Relaxed structures: I41/amd TiO2(112) on P42/nmc ZrO2(100)

2 cells of TiO2(112) on 3 of ZrO2(100), with [1-10] along [001]; the film is strained by −1.2% and −2.8% in the plane and +2.6% along its normal. The learned potential PET-MAD placed the film on the substrate, for up to three pairs of terminations. DFT then relaxed up to 6 Å on each side of the interface, with the rest of the substrate held and the rest of the film rigid, and the same atoms of each slab alone.

The interface (130 O, 32 Ti and 33 Zr atoms), relaxed in r2SCAN+rVV10:
195
Lattice="0 5.2012 0 -10.7875 0 0 0 0 53.76" pbc="T T F"
O -8.991 0.977 7.455
O -5.395 0.977 7.455
O -1.799 0.977 7.455
O -8.99 3.428 7.51
O -5.395 3.428 7.51
O -1.799 3.428 7.51
Zr -7.192 2.107 7.795
Zr -3.596 2.107 7.795
Zr 0 2.107 7.795
Zr -8.989 4.759 9.06
Zr -5.393 4.759 9.06
Zr -1.797 4.759 9.06
O -10.786 0.749 9.314
O -7.19 0.749 9.314
O -3.594 0.749 9.314
O -7.193 3.389 9.347
O -3.597 3.389 9.347
O -0.001 3.389 9.347
O -8.992 4.185 11.124
O -5.396 4.185 11.124
O -1.8 4.185 11.124
O -8.989 1.598 11.279
O -5.393 1.598 11.279
O -1.797 1.598 11.279
Zr -10.785 2.546 11.282
Zr -7.189 2.546 11.282
Zr -3.593 2.546 11.282
Zr -8.99 0 12.966
Zr -5.394 0 12.966
Zr -1.798 0 12.966
O -7.192 1.041 12.966
O -3.596 1.041 12.966
O 0 1.041 12.966
O -7.192 3.642 12.966
O -3.596 3.642 12.966
O 0 3.642 12.966
O -8.99 1.559 14.764
O -5.394 1.559 14.764
O -1.798 1.559 14.764
Zr -7.192 2.601 14.764
Zr -3.596 2.601 14.764
Zr 0 2.601 14.764
O -8.99 4.16 14.764
O -5.394 4.16 14.764
O -1.798 4.16 14.764
Zr -8.99 0 16.562
Zr -5.394 0 16.562
Zr -1.798 0 16.562
O -7.192 1.041 16.562
O -3.596 1.041 16.562
O 0 1.041 16.562
O -7.192 3.642 16.562
O -3.596 3.642 16.562
O 0 3.642 16.562
O -8.99 1.559 18.36
O -5.394 1.559 18.36
O -1.798 1.559 18.36
Zr -7.192 2.601 18.36
Zr -3.596 2.601 18.36
Zr 0 2.601 18.36
O -8.99 4.16 18.36
O -5.394 4.16 18.36
O -1.798 4.16 18.36
Zr -8.99 0 20.158
Zr -5.394 0 20.158
Zr -1.798 0 20.158
O -7.192 1.041 20.158
O -3.596 1.041 20.158
O 0 1.041 20.158
O -7.192 3.642 20.158
O -3.596 3.642 20.158
O 0 3.642 20.158
O -8.992 1.64 21.793
O -1.776 1.604 21.788
Zr 0 2.539 21.878
Zr -3.561 2.591 21.927
O -5.4 4.133 21.902
O -5.426 1.529 22.044
Zr -7.237 2.648 21.988
O -8.854 4.205 22.046
O -1.905 4.15 21.986
Zr -5.431 0.093 23.631
O -3.462 0.979 23.576
O -0.025 3.505 23.716
O -10.764 0.889 23.771
O -7.356 1.082 23.759
O -3.789 3.649 23.887
O -6.934 3.686 23.964
Zr -1.774 4.837 23.96
Zr -8.98 4.911 24.029
O -5.341 1.427 25.255
Zr -3.418 2.209 25.323
Zr -0.016 2.191 25.409
O -9.047 3.486 25.425
O -1.836 0.965 25.539
O -1.742 3.506 25.501
Zr -7.316 2.269 25.583
O -9.021 1.01 25.739
O -6.022 3.714 26.843
O -3.675 2.386 27.417
O -6.613 1.393 27.531
O -0.784 1.966 27.602
O -8.93 2.816 27.869
Ti -5.406 2.865 28.208
Ti -2.449 1.629 28.697
Ti -7.906 1.517 28.791
Ti -10.461 2.799 28.823
O -2.397 0.03 29.676
O -4.16 1.751 29.688
O -6.826 2.574 29.719
O -5.123 4.306 29.718
O -10.548 4.356 29.85
O -9.649 1.627 29.906
O -1.561 2.638 29.857
O -7.835 5.142 29.867
Ti -4.078 0.332 30.79
Ti -6.622 4.066 30.918
Ti -1.41 4.127 31.023
Ti -9.417 0.143 31.056
O -5.742 0.221 31.88
O -8.445 4.008 31.921
O -3.048 4.176 31.911
O -0.377 0.203 31.976
O -3.693 1.524 32.362
O -6.357 2.835 32.386
O -0.971 2.852 32.401
O -9.051 1.405 32.451
Ti -5.394 1.466 33.35
Ti 0 1.466 33.35
Ti -8.089 2.844 33.353
Ti -2.695 2.844 33.353
O -7.095 1.535 34.355
O -1.701 1.535 34.355
O -9.786 2.765 34.365
O -4.393 2.765 34.365
O -10.483 0.176 34.743
O -5.089 0.176 34.743
O -7.793 4.148 34.731
O -2.399 4.148 34.731
Ti -6.793 0.243 35.746
Ti -1.399 0.243 35.746
Ti -9.491 4.067 35.743
Ti -4.097 4.067 35.743
O -5.798 4.136 36.748
O -0.405 4.136 36.748
O -8.49 0.165 36.758
O -3.096 0.165 36.758
O -6.496 1.547 37.124
O -1.103 1.547 37.124
O -9.187 2.776 37.136
O -3.793 2.776 37.136
Ti -8.195 1.466 38.136
Ti -2.801 1.466 38.136
Ti -5.496 2.844 38.139
Ti -0.102 2.844 38.139
O -9.896 1.535 39.141
O -4.502 1.535 39.141
O -7.193 2.765 39.151
O -1.799 2.765 39.151
O -7.89 0.176 39.528
O -2.496 0.176 39.528
O -10.594 4.148 39.517
O -5.2 4.148 39.517
Ti -9.593 0.243 40.532
Ti -4.199 0.243 40.532
Ti -6.898 4.067 40.529
Ti -1.504 4.067 40.529
O -5.888 0.196 41.53
O -0.494 0.196 41.53
O -8.588 4.114 41.527
O -3.194 4.114 41.527
O -9.242 1.526 41.901
O -3.848 1.526 41.901
O -6.545 2.79 41.904
O -1.151 2.79 41.904
Ti -5.563 1.542 42.903
Ti -0.169 1.542 42.903
Ti -8.259 2.768 42.904
Ti -2.865 2.768 42.904
O -7.21 1.53 43.955
O -1.816 1.53 43.955
O -9.905 2.78 43.956
O -4.512 2.78 43.956
O -10.538 0.233 44.218
O -5.144 0.233 44.218
O -7.84 4.079 44.218
O -2.447 4.079 44.218
Ti -7 0.037 45.251
Ti -1.606 0.037 45.251
Ti -9.697 4.274 45.251
Ti -4.303 4.274 45.251
O -8.51 0.154 46.239
O -3.116 0.154 46.239
O -5.811 4.162 46.242
O -0.417 4.162 46.242

The strained slab of I41/amd TiO2(112) alone (64 O and 32 Ti atoms), relaxed in r2SCAN+rVV10:
96
Lattice="0 5.2012 0 -10.7875 0 0 0 0 32" pbc="T T F"
O -6.386 1.883 6.701
O -0.993 1.883 6.7
O -9.082 3.06 6.702
O -3.689 3.058 6.701
Ti -7.898 1.978 7.681
Ti -2.504 1.978 7.681
Ti -10.594 2.962 7.682
Ti -5.2 2.962 7.682
O -9.765 1.808 8.731
O -4.371 1.81 8.734
O -7.068 3.128 8.735
O -1.674 3.127 8.735
O -7.703 0.482 8.97
O -2.309 0.481 8.969
O -10.4 4.457 8.97
O -5.007 4.459 8.968
Ti -9.333 0.495 10.034
Ti -3.94 0.495 10.034
Ti -6.638 4.444 10.034
Ti -1.244 4.443 10.034
O -5.662 0.497 11.038
O -0.269 0.498 11.037
O -8.36 4.438 11.035
O -2.967 4.438 11.034
O -9.016 1.828 11.408
O -3.622 1.828 11.409
O -6.316 3.113 11.412
O -0.922 3.114 11.413
Ti -10.713 1.78 12.409
Ti -5.32 1.78 12.409
Ti -8.015 3.157 12.412
Ti -2.621 3.157 12.412
O -7.021 1.849 13.414
O -1.627 1.849 13.414
O -9.712 3.079 13.425
O -4.318 3.079 13.425
O -10.409 0.489 13.802
O -5.015 0.489 13.802
O -7.718 4.462 13.79
O -2.325 4.462 13.79
Ti -6.718 0.557 14.805
Ti -1.324 0.557 14.805
Ti -9.417 4.381 14.802
Ti -4.023 4.381 14.802
O -8.415 0.478 15.818
O -3.022 0.478 15.818
O -5.724 4.449 15.807
O -0.33 4.449 15.807
O -6.422 1.861 16.183
O -1.028 1.861 16.183
O -9.112 3.09 16.195
O -3.719 3.09 16.195
Ti -8.12 1.78 17.195
Ti -2.727 1.78 17.195
Ti -5.422 3.157 17.198
Ti -0.028 3.157 17.198
O -9.821 1.849 18.2
O -4.428 1.849 18.2
O -7.119 3.079 18.21
O -1.725 3.079 18.21
O -7.816 0.489 18.588
O -2.422 0.489 18.588
O -10.519 4.462 18.576
O -5.126 4.462 18.576
Ti -9.519 0.557 19.591
Ti -4.125 0.557 19.591
Ti -6.824 4.381 19.588
Ti -1.43 4.381 19.588
O -5.813 0.509 20.589
O -0.419 0.509 20.589
O -8.514 4.428 20.586
O -3.12 4.428 20.586
O -9.168 1.839 20.96
O -3.774 1.839 20.96
O -6.47 3.104 20.963
O -1.077 3.104 20.963
Ti -5.488 1.856 21.962
Ti -0.095 1.856 21.962
Ti -8.185 3.082 21.963
Ti -2.791 3.082 21.963
O -7.135 1.844 23.014
O -1.742 1.844 23.014
O -9.831 3.094 23.015
O -4.437 3.094 23.015
O -10.464 0.546 23.277
O -5.07 0.546 23.277
O -7.766 4.392 23.277
O -2.372 4.392 23.277
Ti -6.926 0.351 24.31
Ti -1.532 0.351 24.31
Ti -9.623 4.588 24.31
Ti -4.229 4.588 24.31
O -8.436 0.468 25.298
O -3.042 0.468 25.298
O -5.736 4.476 25.301
O -0.343 4.476 25.301
